Relaxed surfaces of As9Si13 (P2/m)

Miller indices refer to the conventional cell with roughly a = 27.1 Å, b = 3.7 Å, c = 11.8 Å, beta = 104.7°. A slab's termination, or an adsorbate's site, needn't be the most stable one. Unless it was free, the lattice is the bulk crystal's, which may come from another functional.

A (101) slab (36 As and 52 Si atoms), relaxed in r2SCAN:
88
Lattice="3.7127 0 0 0 32.182 0 0 0 31.9774" pbc="T T F"
As 1.856 21.695 6.967
Si 0 23.154 7.326
As 1.856 1.756 8.97
As 0 4.962 8.979
As 1.856 8.163 8.971
As 0 11.357 8.973
As 1.856 14.55 8.972
As 0 17.75 8.972
As 1.856 27.488 9.096
As 0 30.708 9.06
Si 1.856 21.081 9.295
Si 0 24.169 9.484
Si 1.856 3.897 10.038
Si 0 7.103 10.033
Si 1.856 10.297 10.035
Si 0 13.49 10.034
Si 1.856 16.685 10.027
Si 0 19.888 10.022
Si 0 0.706 10.051
Si 0 26.412 10.149
Si 1.856 29.644 10.129
Si 1.856 23.13 10.39
Si 0 0.783 12.382
Si 1.856 3.942 12.368
Si 0 7.128 12.36
Si 1.856 10.311 12.363
Si 0 13.498 12.362
Si 1.856 16.687 12.354
Si 0 19.901 12.396
Si 0 26.3 12.521
Si 1.856 29.633 12.47
Si 1.856 23.063 12.689
Si 1.856 31.846 13.214
Si 0 28.52 13.32
As 1.856 6.073 13.421
As 0 9.255 13.426
As 1.856 12.441 13.425
As 0 15.63 13.418
As 1.856 18.809 13.432
As 0 2.911 13.451
As 1.856 25.257 13.617
As 0 21.932 13.677
As 1.856 0.118 15.548
Si 0 28.742 15.674
Si 0 31.004 16.304
As 1.856 27.446 16.429
As 0 5.633 18.3
As 1.856 2.308 18.361
As 1.856 8.756 18.545
As 0 24.654 18.526
As 0 11.934 18.559
As 1.856 15.124 18.552
As 0 18.31 18.551
As 1.856 21.492 18.556
Si 0 31.226 18.658
Si 1.856 27.901 18.763
Si 1.856 4.501 19.289
Si 0 1.265 19.457
Si 1.856 30.114 19.508
Si 0 7.664 19.581
Si 1.856 10.878 19.624
Si 0 14.066 19.615
Si 1.856 17.254 19.614
Si 0 20.436 19.617
Si 1.856 23.622 19.609
Si 0 26.782 19.595
Si 1.856 4.435 21.588
Si 0 1.152 21.829
Si 1.856 30.103 21.848
Si 0 14.074 21.943
Si 1.856 17.268 21.943
Si 0 20.462 21.945
Si 1.856 23.668 21.94
Si 0 26.859 21.926
Si 0 7.677 21.955
Si 1.856 10.88 21.95
Si 0 3.395 22.493
Si 1.856 6.483 22.682
As 1.856 0.077 22.882
As 0 29.039 22.917
As 0 9.815 23.006
As 1.856 13.014 23.005
As 0 16.207 23.004
As 1.856 19.401 23.006
As 0 22.602 22.998
As 1.856 25.808 23.008
Si 0 4.411 24.652
As 1.856 5.87 25.01

A (102) slab (36 As and 52 Si atoms), relaxed in r2SCAN with the first 42 atoms held:
88
Lattice="3.7127 0 0 0 58.2327 0 0 0 27.7263" pbc="T T F"
Si 0 52.075 11.254
Si 1.856 14.383 11.443
Si 1.856 1.492 11.595
Si 1.856 55.374 11.735
Si 0 22.032 11.784
Si 0 17.495 11.948
Si 0 4.625 12.121
As 1.856 25.328 12.122
Si 1.856 20.784 12.415
As 0 0.299 12.496
As 0 28.484 12.616
Si 1.856 7.753 12.67
As 1.856 3.411 12.992
Si 0 24.074 12.962
As 1.856 31.67 13.065
Si 0 10.887 13.218
As 0 6.533 13.538
Si 1.856 27.269 13.507
As 0 34.823 13.601
Si 0 51.874 13.605
Si 1.856 14.037 13.749
Si 0 30.459 13.96
As 1.856 9.665 14.087
As 1.856 37.972 14.133
As 1.856 50.46 14.107
As 1.856 55.41 14.113
Si 0 17.178 14.261
Si 1.856 33.6 14.471
As 0 12.814 14.619
Si 0 53.996 14.615
Si 1.856 20.368 14.714
As 0 41.104 14.682
Si 0 36.75 15.002
As 1.856 15.966 15.156
As 1.856 44.226 15.228
Si 0 23.563 15.258
As 0 19.153 15.605
Si 1.856 39.884 15.551
As 0 47.338 15.725
Si 1.856 26.853 15.805
As 1.856 22.309 16.099
Si 0 43.012 16.1
As 0 54.758 7.463
As 1.856 51.244 7.841
As 1.856 58.047 7.866
As 0 3.005 8.414
Si 1.856 53.597 8.437
Si 0 56.822 8.761
As 1.856 6.177 8.952
Si 1.856 1.769 9.278
Si 0 50.71 9.286
As 0 9.324 9.504
Si 0 4.946 9.815
Si 0 48.464 9.897
As 1.856 12.456 10.052
Si 1.856 8.097 10.367
As 1.856 47.245 10.43
As 0 15.576 10.552
Si 1.856 53.349 10.727
Si 0 11.237 10.918
Si 0 56.6 11.086
Si 1.856 18.705 11.473
Si 0 30.09 16.327
Si 0 25.634 16.468
Si 1.856 46.142 16.622
Si 1.856 50.522 16.598
Si 1.856 33.23 16.776
Si 0 54.145 16.933
Si 1.856 28.835 16.972
Si 0 49.226 17.135
Si 0 36.364 17.295
Si 1.856 52.868 17.365
As 0 32.043 17.685
Si 1.856 39.484 17.843
As 1.856 35.153 18.166
Si 0 42.6 18.387
Si 0 26.407 18.746
As 0 38.269 18.711
Si 1.856 45.721 18.918
As 1.856 27.885 19.201
Si 1.856 51.621 19.218
As 1.856 41.388 19.26
Si 0 48.764 19.416
As 0 44.51 19.792
Si 0 24.668 20.294
As 1.856 47.613 20.363
As 0 50.899 20.49
As 1.856 23.6 21.083

A (102) slab (36 As and 52 Si atoms), relaxed in r2SCAN with the first 42 atoms held:
88
Lattice="3.7127 0 0 0 58.2327 0 0 0 27.7263" pbc="T T F"
Si 0 52.075 11.254
Si 1.856 14.383 11.443
Si 1.856 1.492 11.595
Si 1.856 55.374 11.735
Si 0 22.032 11.784
Si 0 17.495 11.948
Si 0 4.625 12.121
As 1.856 25.328 12.122
Si 1.856 20.784 12.415
As 0 0.299 12.496
As 0 28.484 12.616
Si 1.856 7.753 12.67
As 1.856 3.411 12.992
Si 0 24.074 12.962
As 1.856 31.67 13.065
Si 0 10.887 13.218
As 0 6.533 13.538
Si 1.856 27.269 13.507
As 0 34.823 13.601
Si 0 51.874 13.605
Si 1.856 14.037 13.749
Si 0 30.459 13.96
As 1.856 9.665 14.087
As 1.856 37.972 14.133
As 1.856 50.46 14.107
As 1.856 55.41 14.113
Si 0 17.178 14.261
Si 1.856 33.6 14.471
As 0 12.814 14.619
Si 0 53.996 14.615
Si 1.856 20.368 14.714
As 0 41.104 14.682
Si 0 36.75 15.002
As 1.856 15.966 15.156
As 1.856 44.226 15.228
Si 0 23.563 15.258
As 0 19.153 15.605
Si 1.856 39.884 15.551
As 0 47.338 15.725
Si 1.856 26.853 15.805
As 1.856 22.309 16.099
Si 0 43.012 16.1
As 0 54.762 7.462
As 1.856 51.25 7.838
As 1.856 58.051 7.865
As 0 3.008 8.414
Si 1.856 53.6 8.436
Si 0 56.824 8.761
As 1.856 6.179 8.952
Si 1.856 1.771 9.278
Si 0 50.71 9.282
As 0 9.325 9.503
Si 0 4.947 9.815
Si 0 48.44 9.801
As 1.856 12.457 10.052
As 1.856 47.187 10.245
Si 1.856 8.098 10.367
As 0 15.577 10.551
Si 1.856 53.349 10.725
Si 0 11.238 10.918
Si 0 56.601 11.085
Si 1.856 18.705 11.468
Si 0 30.09 16.328
Si 0 25.634 16.469
Si 1.856 46.142 16.622
Si 1.856 50.522 16.599
Si 1.856 33.229 16.776
Si 0 54.144 16.933
Si 1.856 28.835 16.973
Si 0 49.225 17.136
Si 0 36.364 17.296
Si 1.856 52.868 17.37
As 0 32.042 17.685
Si 1.856 39.483 17.843
As 1.856 35.152 18.166
Si 0 42.6 18.388
Si 0 26.404 18.747
As 0 38.268 18.711
Si 1.856 45.721 18.919
As 1.856 27.884 19.201
Si 1.856 51.611 19.217
As 1.856 41.387 19.26
Si 0 48.766 19.418
As 0 44.51 19.793
Si 0 24.678 20.31
As 1.856 47.612 20.364
As 0 50.901 20.494
As 1.856 23.625 21.12
